Relaxed surfaces of S2Cu3 (R-3m)

Miller indices refer to the conventional cell with roughly a = 3.8 Å, c = 37.6 Å. A slab's termination, or an adsorbate's site, needn't be the most stable one. Unless it was free, the lattice is the bulk crystal's, which may come from another functional.

A (0001) slab (6 Cu and 4 S atoms), relaxed in RPBE:
10
Lattice="3.8672 0 0 -1.9336 3.3491 0 0 0 25.0397" pbc="T T F"
Cu 0 0 7.499
S 0 2.233 7.562
Cu 0 2.233 9.825
S 0 0 10.905
Cu 1.934 1.116 11.731
Cu 0 0 13.308
S 1.934 1.116 14.135
Cu 0 2.233 15.215
Cu 1.934 1.116 17.54
S 0 2.233 17.477

A (0001) slab with H added as an adsorbate (18 Cu, 1 H and 12 S atoms), relaxed in RPBE with the first 15 atoms held:
31
Lattice="0 6.6982 0 -5.8008 3.3491 0 0 0 25.0397" pbc="T T F"
Cu 0 0 6.249
Cu -1.934 3.349 6.249
Cu -3.867 6.698 6.249
S -3.867 2.233 6.312
S 0 2.233 6.312
S -1.934 5.582 6.312
Cu -3.867 2.233 8.575
Cu 0 2.233 8.575
Cu -1.934 5.582 8.575
S 0 0 9.655
S -1.934 3.349 9.655
S -3.867 6.698 9.655
Cu -1.934 1.116 10.481
Cu -3.867 4.465 10.481
Cu 0 4.465 10.481
Cu -5.762 3.34 12.057
Cu -1.907 3.334 12.077
Cu -3.84 6.669 12.057
S -3.875 4.47 12.876
S -0.034 4.486 12.91
S -1.969 7.834 12.91
Cu -5.567 5.447 14.098
Cu -1.263 6.021 14.269
Cu -3.912 8.131 14.269
Cu -3.355 4.17 15.127
S -0.213 2.356 16.295
Cu -0.007 4.618 16.273
Cu -2.069 7.745 16.273
S -3.868 2.336 16.35
S -2.023 5.53 16.35
H -4.94 5.085 16.861

A (0001) slab with H added as an adsorbate (18 Cu, 1 H and 12 S atoms), relaxed in RPBE with the first 15 atoms held:
31
Lattice="0 6.6982 0 -5.8008 3.3491 0 0 0 25.0397" pbc="T T F"
Cu 0 0 6.249
Cu -1.934 3.349 6.249
Cu -3.867 6.698 6.249
S -3.867 2.233 6.312
S 0 2.233 6.312
S -1.934 5.582 6.312
Cu -3.867 2.233 8.575
Cu 0 2.233 8.575
Cu -1.934 5.582 8.575
S 0 0 9.655
S -1.934 3.349 9.655
S -3.867 6.698 9.655
Cu -1.934 1.116 10.481
Cu -3.867 4.465 10.481
Cu 0 4.465 10.481
Cu -5.795 3.352 12.045
Cu -1.929 3.348 12.107
Cu -3.866 6.702 12.107
S -1.946 1.125 12.868
S -3.85 4.475 12.861
S -5.8 7.8 12.868
Cu -4.35 2.531 14.175
Cu -5.784 5.014 14.175
Cu -1.307 5.944 14.236
Cu -1.833 1.121 16.324
S -3.773 2.236 16.347
S -5.751 5.662 16.347
Cu -5.747 7.899 16.324
Cu -3.816 4.495 16.411
S -1.9 5.601 16.387
H -5.013 3.804 16.964
